Relaxed crystal structures

VMo4B14 (P-6m2), relaxed in PBE:
{"group": "P-6m2", "cell": {"a": 3.01, "c": 20.349}, "sites": [["V", "1a", 0, 0, 0], ["B", "2h", "1/3", "2/3", 0.0749], ["B", "2i", "2/3", "1/3", 0.0728], ["Mo", "2g", 0, 0, 0.1521], ["B", "2h", "1/3", "2/3", 0.227], ["B", "2g", 0, 0, 0.2629], ["B", "2h", "1/3", "2/3", 0.3112], ["B", "2g", 0, 0, 0.3468], ["Mo", "2h", "1/3", "2/3", 0.4219], ["B", "1b", 0, 0, 0.5], ["B", "1f", "2/3", "1/3", 0.5]]}

VMo4B14 (R-3m), relaxed in PBE:
{"group": "R-3m", "cell": {"a": 3.011, "c": 61.011}, "sites": [["V", "3a", 0, 0, 0], ["B", "6c", 0, 0, 0.3583], ["B", "6c", 0, 0, 0.691], ["Mo", "6c", 0, 0, 0.0507], ["B", "6c", 0, 0, 0.4091], ["B", "6c", 0, 0, 0.0876], ["B", "6c", 0, 0, 0.4371], ["B", "6c", 0, 0, 0.1156], ["Mo", "6c", 0, 0, 0.474], ["B", "6c", 0, 0, 0.166]]}

TiMo4B15 (P-62m), relaxed in PBE:
{"group": "P-62m", "cell": {"a": 5.256, "c": 6.895}, "sites": [["Ti", "1b", 0, 0, 0.5], ["Mo", "2c", "1/3", "2/3", 0], ["Mo", "2d", "1/3", "2/3", 0.5], ["B", "3f", 0.1967, 0, 0], ["B", "6i", 0.3335, 0, 0.2532], ["B", "6i", 0.6665, 0, 0.2636]]}

Mo4CrB14 (R-3m), relaxed in PBE:
{"group": "R-3m", "cell": {"a": 3.007, "c": 61.055}, "sites": [["Cr", "3a", 0, 0, 0], ["B", "6c", 0, 0, 0.3582], ["B", "6c", 0, 0, 0.6907], ["Mo", "6c", 0, 0, 0.0509], ["B", "6c", 0, 0, 0.4092], ["B", "6c", 0, 0, 0.0876], ["B", "6c", 0, 0, 0.4372], ["B", "6c", 0, 0, 0.1156], ["Mo", "6c", 0, 0, 0.474], ["B", "6c", 0, 0, 0.1659]]}

Mo4CrB14 (R-3m), no spin, relaxed in PBE:
{"group": "R-3m", "cell": {"a": 3.009, "c": 60.682}, "sites": [["Cr", "3a", 0, 0, 0], ["B", "6c", 0, 0, 0.3577], ["B", "6c", 0, 0, 0.6904], ["Mo", "6c", 0, 0, 0.05], ["B", "6c", 0, 0, 0.4087], ["B", "6c", 0, 0, 0.0872], ["B", "6c", 0, 0, 0.4368], ["B", "6c", 0, 0, 0.1154], ["Mo", "6c", 0, 0, 0.4738], ["B", "6c", 0, 0, 0.166]]}

TiMo4B15 (R3m), relaxed in PBE:
{"group": "R3m", "cell": {"a": 3.01, "c": 64.3}, "sites": [["Ti", "3a", 0, 0, 0], ["B", "3a", 0, 0, 0.6917], ["B", "3a", 0, 0, 0.3579], ["Mo", "3a", 0, 0, 0.0499], ["B", "3a", 0, 0, 0.7402], ["B", "3a", 0, 0, 0.0846], ["B", "3a", 0, 0, 0.7669], ["B", "3a", 0, 0, 0.1113], ["Mo", "3a", 0, 0, 0.8018], ["B", "3a", 0, 0, 0.159], ["B", "3a", 0, 0, 0.4938], ["Mo", "3a", 0, 0, 0.8514], ["B", "3a", 0, 0, 0.5414], ["B", "3a", 0, 0, 0.8867], ["B", "3a", 0, 0, 0.5674], ["B", "3a", 0, 0, 0.9147], ["B", "3a", 0, 0, 0.5934], ["Mo", "3a", 0, 0, 0.9499], ["B", "3a", 0, 0, 0.3089], ["B", "3a", 0, 0, 0.6417]]}

TiMo4B15 (P-6m2), relaxed in PBE:
{"group": "P-6m2", "cell": {"a": 2.984, "c": 22.094}, "sites": [["Ti", "1a", 0, 0, 0], ["B", "2h", "1/3", "2/3", 0.0731], ["B", "2i", "2/3", "1/3", 0.0716], ["Mo", "2g", 0, 0, 0.1464], ["B", "2h", "1/3", "2/3", 0.2152], ["B", "2g", 0, 0, 0.2477], ["B", "2h", "1/3", "2/3", 0.293], ["B", "2g", 0, 0, 0.3256], ["Mo", "2h", "1/3", "2/3", 0.3941], ["B", "2g", 0, 0, 0.4628], ["B", "1d", "1/3", "2/3", 0.5]]}

VMo4B15 (P-6m2), relaxed in PBE:
{"group": "P-6m2", "cell": {"a": 2.979, "c": 21.884}, "sites": [["V", "1a", 0, 0, 0], ["B", "2h", "1/3", "2/3", 0.0701], ["B", "2i", "2/3", "1/3", 0.0678], ["Mo", "2g", 0, 0, 0.1426], ["B", "2h", "1/3", "2/3", 0.2124], ["B", "2g", 0, 0, 0.2454], ["B", "2h", "1/3", "2/3", 0.2908], ["B", "2g", 0, 0, 0.3239], ["Mo", "2h", "1/3", "2/3", 0.3932], ["B", "2g", 0, 0, 0.4625], ["B", "1d", "1/3", "2/3", 0.5]]}
